Relaxed surfaces of Ho2NBr2 (R-3m)

Miller indices refer to the conventional cell with roughly a = 3.6 Å, c = 31.8 Å. A slab's termination, or an adsorbate's site, needn't be the most stable one. Unless it was free, the lattice is the bulk crystal's, which may come from another functional.

A (0001) slab (2 Br, 2 Ho and 1 N atoms), relaxed in RPBE:
5
Lattice="3.6159 0 0 -1.808 3.1315 0 0 0 21.8049" pbc="T T F"
Br 0 0 7.623
Ho 1.808 1.044 9.606
N 0 2.088 10.902
Ho 0 0 12.199
Br 1.808 1.044 14.181

A (0001) slab with C added as an adsorbate (6 Br, 1 C, 6 Ho and 3 N atoms), relaxed in RPBE with the first 9 atoms held:
16
Lattice="0 6.263 0 -5.4239 3.1315 0 0 0 21.8049" pbc="T T F"
Br 0 0 6.373
Br -1.808 3.131 6.373
Br -3.616 6.263 6.373
Ho -1.808 1.044 8.356
Ho -3.616 4.175 8.356
Ho 0 4.175 8.356
N -3.616 2.088 9.652
N 0 2.088 9.652
N -1.808 5.219 9.652
Ho -5.362 3.096 10.966
Ho -1.87 3.096 10.966
Ho -3.616 6.335 10.966
C -3.616 2.088 12.958
Br -1.629 0.941 13.057
Br -0.179 4.072 13.057
Br -3.616 4.382 13.057

A (0001) slab with C added as an adsorbate (6 Br, 1 C, 6 Ho and 3 N atoms), relaxed in RPBE with the first 9 atoms held:
16
Lattice="0 6.263 0 -5.4239 3.1315 0 0 0 21.8049" pbc="T T F"
Br 0 0 6.373
Br -1.808 3.131 6.373
Br -3.616 6.263 6.373
Ho -1.808 1.044 8.356
Ho -3.616 4.175 8.356
Ho 0 4.175 8.356
N -3.616 2.088 9.652
N 0 2.088 9.652
N -1.808 5.219 9.652
Ho -1.807 3.131 10.908
Ho -3.615 6.263 10.908
Ho -0.001 0 11.003
Br -1.967 1.136 13.017
Br -3.458 4.265 13.026
Br -5.422 7.125 13.026
C -5.412 3.125 13.391

A (0001) slab with H added as an adsorbate (6 Br, 1 H, 6 Ho and 3 N atoms), relaxed in RPBE with the first 9 atoms held:
16
Lattice="0 6.263 0 -5.4239 3.1315 0 0 0 21.8049" pbc="T T F"
Br 0 0 6.373
Br -1.808 3.131 6.373
Br -3.616 6.263 6.373
Ho -1.808 1.044 8.356
Ho -3.616 4.175 8.356
Ho 0 4.175 8.356
N -3.616 2.088 9.652
N 0 2.088 9.652
N -1.808 5.219 9.652
Ho -1.808 3.131 10.94
Ho -3.616 6.263 10.94
Ho 0 0 11.057
Br -1.968 1.136 12.929
Br 0 3.991 12.929
Br -3.456 4.268 12.929
H 0 0 13.03

A (0001) slab with H added as an adsorbate (6 Br, 1 H, 6 Ho and 3 N atoms), relaxed in RPBE with the first 9 atoms held:
16
Lattice="0 6.263 0 -5.4239 3.1315 0 0 0 21.8049" pbc="T T F"
Br 0 0 6.373
Br -1.808 3.131 6.373
Br -3.616 6.263 6.373
Ho -1.808 1.044 8.356
Ho -3.616 4.175 8.356
Ho 0 4.175 8.356
N -3.616 2.088 9.652
N 0 2.088 9.652
N -1.808 5.219 9.652
Ho -5.418 3.135 10.962
Ho -1.814 3.135 10.962
Ho -3.616 6.256 10.962
Br -1.808 1.044 12.954
Br -3.616 4.175 12.974
Br 0 4.175 12.954
H -3.616 4.175 14.735

A (0001) slab with H added as an adsorbate (6 Br, 1 H, 6 Ho and 3 N atoms), relaxed in RPBE with the first 9 atoms held:
16
Lattice="0 6.263 0 -5.4239 3.1315 0 0 0 21.8049" pbc="T T F"
Br 0 0 6.373
Br -1.808 3.131 6.373
Br -3.616 6.263 6.373
Ho -1.808 1.044 8.356
Ho -3.616 4.175 8.356
Ho 0 4.175 8.356
N -3.616 2.088 9.652
N 0 2.088 9.652
N -1.808 5.219 9.652
Ho -1.804 3.162 10.892
Ho -3.654 6.256 10.875
Ho -5.4 9.378 10.901
Br -5.405 7.281 12.959
Br -3.56 4.189 13.05
H -2.591 5.954 13.301
Br -1.756 7.263 13.338

A (0001) slab with H added as an adsorbate (6 Br, 1 H, 6 Ho and 3 N atoms), relaxed in RPBE with the first 9 atoms held:
16
Lattice="0 6.263 0 -5.4239 3.1315 0 0 0 21.8049" pbc="T T F"
Br 0 0 6.373
Br -1.808 3.131 6.373
Br -3.616 6.263 6.373
Ho -1.808 1.044 8.356
Ho -3.616 4.175 8.356
Ho 0 4.175 8.356
N -3.616 2.088 9.652
N 0 2.088 9.652
N -1.808 5.219 9.652
Ho -5.345 3.086 11.083
Ho -1.886 3.086 11.083
Ho -3.616 6.354 11.083
H -3.616 2.088 11.791
Br -1.691 0.977 13.07
Br -0.117 4.108 13.07
Br -3.616 4.31 13.07

A (0001) slab with N added as an adsorbate (6 Br, 6 Ho and 4 N atoms), relaxed in RPBE with the first 9 atoms held:
16
Lattice="0 6.263 0 -5.4239 3.1315 0 0 0 21.8049" pbc="T T F"
Br 0 0 6.373
Br -1.808 3.131 6.373
Br -3.616 6.263 6.373
Ho -1.808 1.044 8.356
Ho -3.616 4.175 8.356
Ho 0 4.175 8.356
N -3.616 2.088 9.652
N 0 2.088 9.652
N -1.808 5.219 9.652
Ho -5.326 3.188 11.043
Ho -1.906 3.188 11.043
Ho -3.616 6.15 11.043
N -3.616 4.175 12.131
Br -1.808 1.044 12.949
Br 0 4.175 12.949
Br -3.616 4.175 14.088

A (0001) slab with N added as an adsorbate (6 Br, 6 Ho and 4 N atoms), relaxed in RPBE with the first 9 atoms held:
16
Lattice="0 6.263 0 -5.4239 3.1315 0 0 0 21.8049" pbc="T T F"
Br 0 0 6.373
Br -1.808 3.131 6.373
Br -3.616 6.263 6.373
Ho -1.808 1.044 8.356
Ho -3.616 4.175 8.356
Ho 0 4.175 8.356
N -3.616 2.088 9.652
N 0 2.088 9.652
N -1.808 5.219 9.652
Ho -0.063 0.036 11.117
N -3.609 2.084 11.064
Ho -1.736 3.171 11.118
Ho -3.615 6.181 11.118
Br -1.727 0.997 13.155
Br -0.074 4.129 13.157
Br -3.613 4.263 13.157

A (0001) slab (6 Br, 6 Ho and 3 N atoms), relaxed in RPBE with the first 9 atoms held:
15
Lattice="0 6.263 0 -5.4239 3.1315 0 0 0 21.8049" pbc="T T F"
Br 0 0 6.373
Br -1.808 3.131 6.373
Br -3.616 6.263 6.373
Ho -1.808 1.044 8.356
Ho -3.616 4.175 8.356
Ho 0 4.175 8.356
N -3.616 2.088 9.652
N 0 2.088 9.652
N -1.808 5.219 9.652
Ho 0 0 10.951
Ho -1.808 3.131 10.951
Ho -3.616 6.263 10.951
Br -1.808 1.044 12.932
Br -3.616 4.175 12.933
Br 0 4.175 12.932

A (0001) slab with OH added as an adsorbate (6 Br, 1 H, 6 Ho, 3 N and 1 O atoms), relaxed in RPBE with the first 9 atoms held:
17
Lattice="0 6.263 0 -5.4239 3.1315 0 0 0 21.8049" pbc="T T F"
Br 0 0 6.373
Br -1.808 3.131 6.373
Br -3.616 6.263 6.373
Ho -1.808 1.044 8.356
Ho -3.616 4.175 8.356
Ho 0 4.175 8.356
N -3.616 2.088 9.652
N 0 2.088 9.652
N -1.808 5.219 9.652
Ho -1.809 3.133 10.857
Ho -3.615 6.265 10.857
Ho 0 0.011 11.687
Br -2.253 1.308 12.893
Br 0 3.669 12.888
Br -3.171 4.439 12.893
O 0 6.194 13.799
H 0 0.654 14.441

A (0001) slab with OH added as an adsorbate (6 Br, 1 H, 6 Ho, 3 N and 1 O atoms), relaxed in RPBE with the first 9 atoms held:
17
Lattice="0 6.263 0 -5.4239 3.1315 0 0 0 21.8049" pbc="T T F"
Br 0 0 6.373
Br -1.808 3.131 6.373
Br -3.616 6.263 6.373
Ho -1.808 1.044 8.356
Ho -3.616 4.175 8.356
Ho 0 4.175 8.356
N -3.616 2.088 9.652
N 0 2.088 9.652
N -1.808 5.219 9.652
Ho -5.423 3.132 10.984
Ho -1.809 3.132 10.984
Ho -3.616 6.261 10.985
Br -1.808 1.044 12.911
Br -3.616 4.161 12.908
Br 0 4.175 12.911
O -3.616 2.262 15.256
H -3.616 2.648 16.152

A (0001) slab with OH added as an adsorbate (6 Br, 1 H, 6 Ho, 3 N and 1 O atoms), relaxed in RPBE with the first 9 atoms held:
17
Lattice="0 6.263 0 -5.4239 3.1315 0 0 0 21.8049" pbc="T T F"
Br 0 0 6.373
Br -1.808 3.131 6.373
Br -3.616 6.263 6.373
Ho -1.808 1.044 8.356
Ho -3.616 4.175 8.356
Ho 0 4.175 8.356
N -3.616 2.088 9.652
N 0 2.088 9.652
N -1.808 5.219 9.652
Ho -5.375 3.103 11.093
Ho -1.857 3.103 11.093
Ho -3.616 6.319 11.093
O -3.616 2.088 12.041
H -3.616 2.088 13.014
Br -1.463 0.845 13.194
Br -0.345 3.976 13.194
Br -3.616 4.574 13.194

A (0001) slab (2 Br, 2 Ho and 1 N atoms), relaxed in RPBE:
5
Lattice="3.6087 0 0 -1.8044 3.1252 0 0 0 21.794" pbc="T T F"
Br 0 0 7.614
Ho 1.804 1.042 9.599
N 0 2.083 10.897
Ho 0 0 12.195
Br 1.804 1.042 14.18

A (0001) slab with C added as an adsorbate (6 Br, 1 C, 6 Ho and 3 N atoms), relaxed in RPBE with the first 9 atoms held:
16
Lattice="0 6.2505 0 -5.4131 3.1252 0 0 0 21.794" pbc="T T F"
Br 0 0 6.364
Br -1.804 3.125 6.364
Br -3.609 6.25 6.364
Ho -1.804 1.042 8.349
Ho -3.609 4.167 8.349
Ho 0 4.167 8.349
N -3.609 2.083 9.647
N 0 2.083 9.647
N -1.804 5.209 9.647
Ho -5.352 3.09 10.961
Ho -1.866 3.09 10.961
Ho -3.609 6.322 10.961
C -3.609 2.083 12.955
Br -1.625 0.938 13.056
Br -0.18 4.063 13.056
Br -3.609 4.374 13.056

A (0001) slab with C added as an adsorbate (6 Br, 1 C, 6 Ho and 3 N atoms), relaxed in RPBE with the first 9 atoms held:
16
Lattice="0 6.2505 0 -5.4131 3.1252 0 0 0 21.794" pbc="T T F"
Br 0 0 6.364
Br -1.804 3.125 6.364
Br -3.609 6.25 6.364
Ho -1.804 1.042 8.349
Ho -3.609 4.167 8.349
Ho 0 4.167 8.349
N -3.609 2.083 9.647
N 0 2.083 9.647
N -1.804 5.209 9.647
Ho -1.804 3.125 10.904
Ho -3.608 6.25 10.904
Ho -0.001 0 11.001
Br -1.964 1.134 13.016
Br -3.45 4.257 13.025
Br -5.412 7.11 13.025
C -5.401 3.118 13.39

A (0001) slab with H added as an adsorbate (6 Br, 1 H, 6 Ho and 3 N atoms), relaxed in RPBE with the first 9 atoms held:
16
Lattice="0 6.2505 0 -5.4131 3.1252 0 0 0 21.794" pbc="T T F"
Br 0 0 6.364
Br -1.804 3.125 6.364
Br -3.609 6.25 6.364
Ho -1.804 1.042 8.349
Ho -3.609 4.167 8.349
Ho 0 4.167 8.349
N -3.609 2.083 9.647
N 0 2.083 9.647
N -1.804 5.209 9.647
Ho -1.804 3.125 10.935
Ho -3.609 6.25 10.935
Ho 0 0 11.049
Br -1.959 1.131 12.929
Br 0 3.988 12.929
Br -3.454 4.256 12.929
H 0 0 13.023

A (0001) slab with H added as an adsorbate (6 Br, 1 H, 6 Ho and 3 N atoms), relaxed in RPBE with the first 9 atoms held:
16
Lattice="0 6.2505 0 -5.4131 3.1252 0 0 0 21.794" pbc="T T F"
Br 0 0 6.364
Br -1.804 3.125 6.364
Br -3.609 6.25 6.364
Ho -1.804 1.042 8.349
Ho -3.609 4.167 8.349
Ho 0 4.167 8.349
N -3.609 2.083 9.647
N 0 2.083 9.647
N -1.804 5.209 9.647
Ho -5.407 3.129 10.96
Ho -1.811 3.129 10.96
Ho -3.609 6.243 10.96
Br -1.804 1.042 12.953
Br -3.609 4.167 12.972
Br 0 4.167 12.953
H -3.609 4.167 14.733

A (0001) slab with H added as an adsorbate (6 Br, 1 H, 6 Ho and 3 N atoms), relaxed in RPBE with the first 9 atoms held:
16
Lattice="0 6.2505 0 -5.4131 3.1252 0 0 0 21.794" pbc="T T F"
Br 0 0 6.364
Br -1.804 3.125 6.364
Br -3.609 6.25 6.364
Ho -1.804 1.042 8.349
Ho -3.609 4.167 8.349
Ho 0 4.167 8.349
N -3.609 2.083 9.647
N 0 2.083 9.647
N -1.804 5.209 9.647
Ho -5.336 3.081 11.079
Ho -1.881 3.081 11.079
Ho -3.609 6.339 11.079
H -3.609 2.083 11.784
Br -1.69 0.976 13.069
Br -0.114 4.101 13.069
Br -3.609 4.299 13.069

A (0001) slab (4 Br, 4 Ho and 2 N atoms), relaxed in r2SCAN+rVV10:
10
Lattice="3.6087 0 0 -1.8044 3.1252 0 0 0 31.3295" pbc="T T F"
Br 0 0 7.663
Ho 1.804 1.042 9.592
N 0 2.083 10.858
Ho 0 0 12.126
Br 1.804 1.042 14.053
Br 0 2.083 17.277
Ho 0 0 19.203
N 1.804 1.042 20.472
Ho 0 2.083 21.738
Br 0 0 23.666
